Relaxed structures: amorphous Hf60Ba35Al5 oxynitride with 15% N

A learned potential made each cell by melting and quenching, and DFT then relaxed it at 0 K.

A cell of the glass, with its volume free (Al2Ba14Hf25N10O52), relaxed in r2SCAN+rVV10:
103
Lattice="11.9158 0 0 0 11.9158 0 0 0 11.9158" pbc="T T T"
O 0.053 3.457 0.156
O 5.473 8.919 0.154
Ba 1.312 0.946 0.433
Hf 6.508 3.838 0.392
Hf 5.748 6.906 0.377
O 3.648 7.148 0.433
Al 3.068 5.473 0.862
Ba 5.358 0.482 1.019
Ba 9.821 1.978 0.996
N 4.895 4.95 1.212
O 7.987 5.25 1.169
O 7.221 10.502 1.364
O 1.029 7.811 1.729
Ba 10.708 9.633 1.71
O 6.955 2.438 1.884
Ba 11.78 5.438 1.917
O 2.319 4.764 2.236
O 11.504 0.112 2.277
N 6.299 7.227 2.374
O 9.864 7.267 2.365
Hf 6.14 9.323 2.527
O 4.416 10.144 2.724
O 2.286 0.791 2.823
Hf 8.335 6.282 3
Hf 5.173 5.689 3.13
Hf 6.982 2.852 3.835
O 9.718 4.9 3.82
Ba 2.481 8.66 3.764
Hf 0.733 0.295 3.909
N 6.765 4.819 3.949
O 11.785 2.115 4.191
Ba 2.446 3.212 4.173
O 6.868 9.822 4.235
O 3.701 6.289 4.272
O 8.712 2.359 4.654
O 8.376 7.411 4.727
O 5.501 2.09 4.842
O 0.309 10.279 4.778
Hf 10.497 3.414 4.915
Ba 11.133 7.138 4.899
Ba 4.72 11.489 5.007
O 0.184 4.608 5.313
O 2.143 0.525 5.527
Hf 7.853 9.106 5.879
O 1.536 7.125 6.025
O 4.089 8.524 5.953
O 9.551 10.093 6.125
Hf 3.472 6.341 6.273
Ba 7.779 5.465 6.413
O 2.639 4.469 6.605
Ba 8.575 0.672 6.668
Hf 11.53 10.22 6.706
O 6.785 10.658 6.748
O 5.217 5.484 6.815
O 10.284 3.56 6.915
O 11.59 0.28 7.127
Hf 0.736 4.092 7.239
O 11.242 8.214 7.218
Ba 4.861 2.938 7.397
O 7.685 7.853 7.382
Hf 2.1 0.173 7.513
N 4.014 11.378 7.588
Hf 3.556 9.291 7.677
O 1.33 2.236 7.76
N 1.519 9.925 7.781
Hf 1.037 7.41 8.029
O 7.498 3.292 8.109
O 3.109 7.26 8.161
O 6.295 1.034 8.532
Hf 5.943 10.982 8.531
N 0.55 5.543 8.605
Hf 9.336 3.587 8.816
Ba 5.853 6.807 8.849
Hf 11.655 1.304 8.979
N 9.361 1.395 9.032
O 10.917 10.531 9.043
O 8.895 5.597 9.092
N 5.05 9.155 9.081
Ba 9.624 8.181 9.199
O 11.373 3.29 9.378
O 7.838 10.426 9.43
N 1.438 0.282 9.585
Hf 0.87 10.276 9.914
Hf 7.349 1.869 10.005
O 0.714 8.062 9.977
Hf 9.517 11.54 10.239
Hf 0.152 4.837 10.613
Al 4.524 9.664 10.732
O 5.577 11.105 10.788
N 8.352 3.56 10.91
O 2.826 9.561 10.871
O 11.049 0.635 11.019
O 6.351 5.455 10.962
Hf 8.571 5.634 11.111
O 5.731 2.42 11.163
O 10.573 5.926 11.325
O 7.58 7.674 11.251
O 8.01 0.51 11.358
Hf 7.34 9.807 11.369
O 9.342 9.902 11.492
O 1.7 5.777 11.586
Hf 1.718 8.051 11.803
O 0.589 9.872 11.867

A cell of the glass, with its volume free (Al2Ba14Hf23N8O51), relaxed in r2SCAN+rVV10:
98
Lattice="11.6997 0 0 0 11.6997 0 0 0 11.6997" pbc="T T T"
Al 8.197 1.094 0.087
Ba 0.02 6.064 0.15
O 10.756 8.899 0.096
O 8.679 11.053 0.211
O 1.691 8.219 0.257
O 4.501 8.19 0.279
N 0.176 11.597 0.3
Hf 4.621 4.183 0.419
O 6.028 5.77 0.518
O 9.55 2.089 0.578
O 3.293 2.633 0.825
O 0.296 3.406 0.779
N 3.01 5.342 1.002
O 7.11 0.823 1.448
Hf 6.281 7.695 1.372
O 8.338 8.575 1.422
Ba 8.327 4.316 1.527
Hf 3.131 7.342 1.463
Hf 0.774 9.5 1.499
Hf 2.867 0.764 1.651
Hf 11.18 1.499 1.658
O 6.137 9.765 1.805
O 5.813 3.305 1.897
Hf 1.918 3.775 1.98
Hf 7.856 10.652 2.139
N 10.164 5.979 2.242
O 1.336 1.773 2.531
O 1.942 10.857 2.514
O 4.746 7.44 2.755
O 1.983 8.284 2.799
O 10.997 8.978 2.786
O 4.389 0.682 2.886
O 7.36 6.746 2.926
N 10.166 0.28 3.085
Hf 6.159 1.706 3.129
Hf 9.238 7.526 3.072
O 10.686 3.006 3.24
O 1.055 5.143 3.273
O 3.053 3.516 3.682
Ba 4.212 9.859 3.675
O 7.981 2.652 3.816
Ba 5.313 5.053 3.779
Al 10.493 10.326 3.815
O 6.986 11.567 3.783
O 8.774 9.675 3.911
Hf 10.816 5.011 3.963
Hf 9.693 1.74 4.476
O 9.945 6.814 4.793
Ba 1.603 0.707 4.99
N 5.737 2.475 5.093
Hf 2.153 4.556 5.129
Ba 0.991 7.915 5.072
O 11.53 10.286 5.192
O 9.632 3.8 5.534
Hf 7.628 10.548 5.528
N 0.256 5.21 5.737
O 3.505 5.82 5.676
Hf 7.541 3.305 5.891
O 7.022 5.156 5.861
O 11.04 1.576 6.002
N 5.691 10.426 5.99
O 3.042 9.049 6.139
Ba 5.612 7.312 6.185
N 8.045 0.689 6.315
Hf 5.533 0.849 6.251
O 1.752 3.091 6.487
O 3.601 0.391 6.605
Hf 11.421 3.535 6.723
O 8.258 9.101 6.856
Ba 9.331 6.249 7.128
Hf 4.02 10.164 7.344
Ba 10.531 10.844 7.388
O 8.029 3.065 7.846
O 5.759 1.452 8.097
O 5.269 8.867 8.339
O 10.9 4.335 8.4
O 7.09 6.89 8.381
Ba 3.473 2.6 8.478
Hf 7.748 1.101 8.605
Hf 7.359 8.925 8.69
O 7.106 10.911 8.995
O 3.214 10.63 9.122
O 0.212 10.371 9.434
O 9.621 0.489 9.487
O 1.496 1.445 9.46
O 9.274 9.079 9.557
Ba 7.353 4.627 9.706
Ba 4.598 6.949 9.871
Ba 11.067 2.612 10.154
O 4.737 4.248 10.157
Hf 1.746 11.401 10.217
O 7.402 1.901 10.465
O 6.974 8.307 10.831
Hf 10.433 10.68 10.772
O 9.236 6.109 10.972
Ba 5.407 10.65 10.991
Hf 8.958 8.015 11.248
O 3.159 11.503 11.679

A cell of the glass, with its volume free (Al2Ba14Hf25N10O52), relaxed in r2SCAN+rVV10:
103
Lattice="11.6767 0 0 0 11.6767 0 0 0 11.6767" pbc="T T T"
Ba 2.191 6.85 0.207
Hf 10.141 8.362 0.407
O 4.751 5.883 0.521
Hf 10.7 11.382 0.458
O 9.152 10.155 0.725
O 3.965 0.39 1.044
Hf 5.137 3.98 0.97
O 7.036 4.729 1.041
Hf 6.636 6.812 0.952
Ba 1.088 3.005 1.098
O 5.603 8.536 1.117
Ba 8.801 2.871 1.332
Ba 6.716 10.792 1.32
O 8.761 7.245 1.375
Ba 2.233 10.15 1.543
O 0.464 0.508 1.638
O 11.651 8.016 1.661
O 7.1 1.633 2.715
O 4.466 3.696 2.759
O 2.565 7.589 2.79
O 9.484 0.141 3.033
O 6.842 6.709 3.004
O 9.457 4.753 3.127
O 11.395 2.424 3.344
O 0.595 5.474 3.309
Hf 8.815 6.588 3.404
Hf 0.674 7.519 3.427
Hf 11.353 0.383 3.53
O 0.564 10.172 3.456
Ba 4.452 1.169 3.646
Ba 5.014 8.429 3.745
O 6.311 10.861 3.928
O 3.329 10.489 4.137
Hf 7.764 0.442 4.19
O 10.319 7.663 4.178
Ba 6.663 4.13 4.313
Ba 3.097 5.253 4.318
Hf 10.976 4.127 4.402
Hf 1.718 10.21 5.203
O 6.786 1.801 5.347
O 8.197 5.926 5.315
N 0.41 0.27 5.51
O 1.13 3.589 5.475
O 5.419 6.473 5.482
N 1.181 8.22 5.483
O 7.256 8.674 5.544
O 9.513 3.241 5.697
N 11.06 5.575 5.935
Al 7.011 7.016 6.095
O 4.803 3.996 6.195
Hf 10.95 7.698 6.193
N 8.569 11.592 6.165
O 10.114 9.566 6.317
N 3.489 1.238 6.353
Hf 1.592 1.847 6.447
Al 8.352 9.719 6.44
Ba 5.162 10.662 6.616
Hf 8.093 1.992 6.88
N 2.652 5.997 6.935
O 2.669 10.004 7.017
Hf 10.653 11.511 7.007
Hf 0.948 4.918 7.134
Hf 9.377 5.053 7.13
O 9.206 7.205 7.223
Hf 4.656 5.782 7.343
Hf 4.651 2.517 7.534
O 7.827 3.853 7.587
Hf 2.363 8.003 7.552
O 6.72 6.529 7.817
O 4.357 7.881 7.782
O 2.105 3.257 7.857
O 0.388 1.17 7.968
O 6.393 1.535 8.008
O 0.271 7.193 8.026
O 7.617 9.413 8.086
O 9.569 1.306 8.208
N 11.038 4.084 8.335
O 11.437 10.286 8.381
N 4.516 4.32 8.893
Hf 8.197 7.595 8.976
O 9.184 5.765 9.269
Ba 2.038 11.369 9.288
O 3.793 1.654 9.357
Hf 11.05 2.251 9.457
N 2.138 8.559 9.604
Hf 0.087 8.707 9.59
Ba 8.071 11.35 9.628
Hf 2.799 3.546 9.758
Ba 6.982 4.413 9.855
Hf 11.032 5.277 10.026
O 9.534 8.635 10.061
Ba 4.919 8.666 10.104
O 1.437 4.955 10.327
O 1.15 2.091 10.367
O 5.629 11.19 10.516
O 7.031 7.152 10.615
O 10.021 1.068 10.889
O 11.345 7.08 10.92
Hf 4.726 1.197 11.098
O 10.57 3.717 11.095
N 0.052 9.956 11.314
O 6.197 2.391 11.615
O 3.555 3.119 11.649

A cell of the glass, with its volume free (Al2Ba14Hf23N8O51), relaxed in r2SCAN+rVV10:
98
Lattice="11.7709 0 0 0 11.7709 0 0 0 11.7709" pbc="T T T"
Hf 3.187 8.508 0.07
N 1.208 9.558 0.155
O 9.731 5.776 0.324
O 1.679 3.982 0.526
Al 6.257 7.06 0.531
O 7.792 7.885 0.596
O 5.185 8.44 0.56
Hf 2.795 2.388 0.95
O 0.982 6.526 0.934
O 4.456 3.588 0.986
Hf 11.478 4.918 0.983
O 1.577 0.609 1.076
O 7.764 0.016 1.296
Ba 10.704 0.358 1.412
O 10.519 8.468 1.4
N 6.201 5.637 1.688
Hf 6.472 3.538 1.824
Hf 9.177 7.135 1.788
O 8.343 2.51 1.962
Hf 0.681 8.703 1.969
N 11.258 3.091 2.095
O 2.817 8.618 2.075
Ba 3.108 5.61 2.472
O 5.843 2.019 2.862
N 10.28 5.612 2.856
N 2.715 2.257 2.98
O 0.199 10.398 2.979
Hf 9.546 3.697 3.13
Ba 5.638 9.186 3.053
Ba 2.554 11.333 3.28
Hf 7.453 0.76 3.403
O 7.905 7.52 3.425
Hf 0.911 2.803 3.566
O 7.569 4.304 3.701
O 9.455 0.066 3.796
Hf 6.668 6.071 3.751
O 0.574 7.581 3.757
O 4.775 6.771 3.867
O 5.989 11.362 3.954
Al 11.565 6.014 4.073
N 1.132 4.736 4.198
O 0.379 1.159 4.621
Hf 11.031 11.062 4.747
O 10.089 3.287 4.964
O 7.38 1.759 5.144
Ba 4.864 1.65 5.26
O 10.506 9.249 5.43
O 1.281 10.183 5.425
Hf 0.523 8.356 5.717
O 4.82 8.746 5.712
Hf 4.371 6.73 5.844
O 6.291 5.956 5.858
O 11.444 6.272 5.86
O 3.451 4.812 6.083
O 2.259 7.126 6.111
Hf 1.359 5.054 6.176
Hf 10.965 2.16 6.326
Ba 7.894 3.869 6.439
O 10.906 0.178 6.651
O 0.827 3.18 6.808
Ba 9.072 8.286 7.321
O 4.857 11.422 7.333
Ba 1.985 11.603 7.382
Hf 4.933 9.497 7.494
O 3.625 2.543 7.74
O 0.44 8.237 7.769
O 9.933 2.694 7.894
N 4.335 6.776 7.96
Hf 3.809 4.444 8.113
O 8.149 6.022 8.206
Hf 2.31 7.565 8.23
O 3.078 9.401 8.157
O 1.901 5.402 8.429
O 6.507 8.593 8.434
Hf 6.307 6.544 8.651
O 5.693 4.464 8.916
Ba 9.811 0.127 9.038
Ba 5.08 1.266 9.426
Ba 0.904 2.679 9.535
O 9.328 9.48 9.494
O 0.774 0.074 9.661
Ba 9.067 4.384 10.045
O 7.389 0.497 10.135
O 3.38 4.161 10.152
O 2.072 7.518 10.232
Ba 11.124 8.126 10.527
O 0.015 4.935 10.639
O 6.265 6.359 10.651
Hf 1.992 5.561 10.827
O 3.066 1.393 10.93
Ba 7.116 9.829 10.866
O 3.701 10.272 10.979
O 9.749 1.838 11.104
Hf 5.175 4.626 11.113
Hf 1.973 11.323 11.169
N 6.743 3.248 11.498
Hf 7.922 1.522 11.733
O 3.712 6.219 11.757

A cell of the glass, with its volume free (Al2Ba14Hf25N10O52), relaxed in r2SCAN+rVV10:
103
Lattice="12.0248 0 0 0 12.0248 0 0 0 12.0248" pbc="T T T"
O 2.669 10.851 0.002
Hf 11.61 4.027 0.22
O 8.663 7.611 0.151
Hf 0.56 10.639 0.401
O 1.301 0.972 0.571
O 6.878 4.499 0.556
Ba 6.724 9.73 0.592
O 8.495 0.871 0.963
Hf 8.238 5.806 1.015
O 9.978 4.88 1.103
O 4.406 8.325 1.057
O 0.788 5.391 1.237
O 11.15 11.658 1.336
Hf 3.19 0.713 1.424
O 1.303 9.15 1.772
Hf 3.381 9.78 1.771
N 4.685 11.369 1.939
O 0.205 3.034 2.023
O 3.468 5.188 2.008
Ba 11.348 7.3 2.232
Hf 0.174 1.053 2.499
Hf 1.983 4.058 2.519
O 3.12 2.359 2.567
N 1.832 11.687 2.779
Hf 8.524 0.314 2.917
O 8.037 6.151 2.882
N 7.604 10.586 2.91
Ba 5.599 3.777 2.957
O 10.359 1.265 3.308
N 6.877 1.28 3.59
O 3.252 9.362 3.744
Hf 5.796 11.445 3.665
Ba 9.737 3.857 3.756
Hf 1.116 9.937 3.914
Ba 3.29 6.925 4.074
O 11.232 10.594 4.155
O 0.569 8.062 4.434
O 1.88 4.325 4.471
Ba 7.876 8.485 4.484
N 0.572 1.337 4.719
Hf 2.464 0.469 4.801
O 11.185 5.818 4.811
O 5.735 9.74 4.882
O 4.735 4.993 4.981
N 4.472 0.154 5.139
Hf 10.857 0.214 5.154
O 8.879 0.426 5.206
Al 7.497 1.601 5.364
O 8.007 3.307 5.435
N 1.964 10.692 5.58
Hf 3.994 10.042 5.842
Hf 0.28 4.579 5.938
O 11.116 2.985 6.119
O 1.772 6.163 6.222
Hf 11.791 7.397 6.166
Hf 3.32 4.482 6.316
O 9.95 8.169 6.423
O 2.49 1.051 6.824
Ba 6.579 4.9 6.803
O 3.646 8.289 6.755
O 7.075 7.513 6.911
N 6.814 1.217 6.996
Hf 0.669 1.782 6.965
O 11.379 0.194 7.101
Hf 4.839 0.98 7.093
O 4.433 3.019 7.083
N 1.615 3.647 7.346
O 0.791 8.223 7.626
N 11.531 5.515 7.695
O 4.444 10.931 7.679
O 4.03 5.641 7.784
Hf 8.715 7.643 7.915
Ba 9.333 2.644 7.95
Hf 2.477 7.123 8.052
Ba 1.296 10.59 8.221
O 8.729 5.664 8.485
Ba 5.367 8.666 8.787
O 11.942 2.273 8.916
Ba 7.481 11.489 8.856
Hf 0.636 4.327 9.041
Al 10.39 5.85 9.09
O 5.044 1.188 9.245
O 8.139 8.909 9.329
O 10.364 7.555 9.434
O 2 5.675 9.53
Ba 3.768 3.425 9.577
O 3.03 8.266 9.572
O 2.261 0.63 9.71
O 8.746 1.237 10.176
O 11.013 4.84 10.381
Hf 4.058 11.954 10.424
O 5.572 10.708 10.534
Hf 0.705 1.451 10.661
O 11.751 11.651 10.737
Hf 9.68 8.746 10.897
O 1.257 3.442 10.984
O 9.028 10.591 11.234
Hf 9.85 0.383 11.605
Ba 6.798 2.116 11.673
O 10.997 2.141 11.739
O 4.228 1.372 11.802
Ba 2.588 6.878 11.825
O 11.454 9.039 11.831

A cell of the glass, with its volume free (Al2Ba14Hf23N8O51), relaxed in r2SCAN+rVV10:
98
Lattice="11.649 0 0 0 11.649 0 0 0 11.649" pbc="T T T"
Ba 6.463 0.143 0.155
O 9.386 7.126 0.172
O 0.047 10.534 0.331
O 3.025 8.675 0.555
Ba 9.569 3.298 0.71
O 11.097 1.278 0.783
O 0.224 7.871 0.967
O 2.573 1.909 1.148
Hf 1.211 0.489 1.278
Hf 9.856 11.389 1.29
Hf 4.799 7.916 1.458
O 8.424 1.085 1.592
Hf 2.598 4.001 1.728
N 6.087 9.402 1.701
Hf 0.161 5.956 1.848
N 2.255 5.974 1.772
O 7.203 3.575 2.107
O 0.468 3.83 2.097
Hf 1.843 8.629 2.159
O 4.482 3.942 2.351
O 5.864 6.428 2.424
O 5.727 0.637 2.587
O 1.668 10.635 2.562
O 10.016 5.411 2.73
Ba 8.259 7.597 2.694
O 10.451 10.646 3.031
O 3.578 8.327 3.118
O 0.77 1.259 3.24
Hf 7.375 1.758 3.251
Hf 6.019 4.702 3.327
O 0.72 7.293 3.417
Al 0.69 2.977 3.621
Hf 6.002 10.421 3.614
Ba 3.739 1.514 3.942
O 2.267 3.651 3.937
O 7.743 11.542 4.061
Hf 0.394 11.19 4.299
Ba 3.143 6.229 4.428
N 8.651 2.762 4.547
Hf 9.68 4.647 4.521
O 6.008 2.672 4.572
O 7.788 5.388 4.628
O 9.854 8.48 4.687
N 7.038 9.092 4.79
O 11.219 3.261 4.905
O 1.354 9.46 4.879
Hf 8.826 10.141 5.092
O 5.362 5.042 5.291
Hf 0.041 7.775 5.265
N 4.758 10.935 5.296
O 10.394 0.02 5.497
O 10.741 5.98 5.584
O 1.722 0.341 5.677
Hf 7.031 3.846 5.897
Hf 9.829 1.916 6.028
Hf 3.074 10.055 5.988
O 1.505 6.906 6.453
O 4.252 8.542 6.537
O 9.083 4.06 6.812
Hf 6.156 9.41 6.752
Ba 0.767 4.342 7.046
Ba 8.887 7.18 7.032
O 11.266 8.732 7.016
O 8.285 9.951 6.971
O 8.363 1.576 7.347
O 11.382 2.044 7.314
Hf 1.288 0.789 7.712
Ba 4.685 6.193 7.66
Ba 5.154 1.245 7.818
O 2.626 10.751 7.813
N 6.414 3.786 7.873
O 6.567 7.754 7.856
Hf 0.846 7.821 8.269
O 5.952 10.518 8.488
N 2.484 2.135 8.595
Hf 8.18 3.251 8.621
O 2.766 7.643 8.768
O 0.127 6.065 8.919
Ba 9.144 11.34 8.903
O 0.077 11.615 9.093
O 9.933 7.946 9.499
O 8.758 4.84 9.835
Ba 3.837 9.621 9.78
O 0.691 9.057 9.976
O 8.011 2.06 10.202
Hf 10.216 6.043 10.272
Ba 7.243 8.237 10.397
Al 0.813 10.761 10.377
O 4.833 1.681 10.456
Hf 2.969 2.047 10.582
Ba 2.344 6.367 10.877
O 2.158 0.08 10.999
O 3.159 3.956 11.313
O 5.178 6.994 11.27
Hf 10.563 8.784 11.303
Ba 5.807 4.185 11.446
O 11.435 5.252 11.591
N 9.035 10.12 11.571
